Relaxed structures from a DFT study of the gas-phase oxidative addition Ru(C6H6) + HI → RuH(C6H6)I

They can include metastable forms and fragments. Learned potentials proposed many of the starting structures.

A free molecule (6 C, 7 H, 1 I and 1 Ru atoms, singlet), relaxed in ωB97X-D3(BJ):
15
pbc="F F F"
Ru 0.966 -0.285 0.42
C -0.402 1.383 0.625
H -0.261 2.256 1.263
C 0.141 1.348 -0.682
H 0.709 2.195 -1.069
C 0.071 0.136 -1.433
H 0.591 0.07 -2.391
C -0.696 -0.985 -0.965
H -0.739 -1.9 -1.559
C -1.214 -0.957 0.327
H -1.673 -1.848 0.757
C -0.978 0.195 1.154
H -1.274 0.168 2.205
H 2.254 0.552 0.85
I 2.505 -2.328 0.497

The reactants' complex (6 C, 7 H, 1 I and 1 Ru atoms, triplet), relaxed in ωB97X-D3(BJ):
15
pbc="F F F"
Ru -0.508 0.407 0.757
C -0.822 0.1 -1.412
H -1.729 0.232 -2.006
C -0.518 -1.168 -0.843
H -1.197 -2.009 -0.992
C 0.665 -1.335 -0.07
H 0.887 -2.306 0.379
C 1.543 -0.239 0.148
H 2.443 -0.369 0.752
C 1.24 1.033 -0.419
H 1.909 1.879 -0.251
C 0.063 1.198 -1.206
H -0.173 2.175 -1.633
I -1.539 -0.421 3.024
H -2.264 0.822 3.772
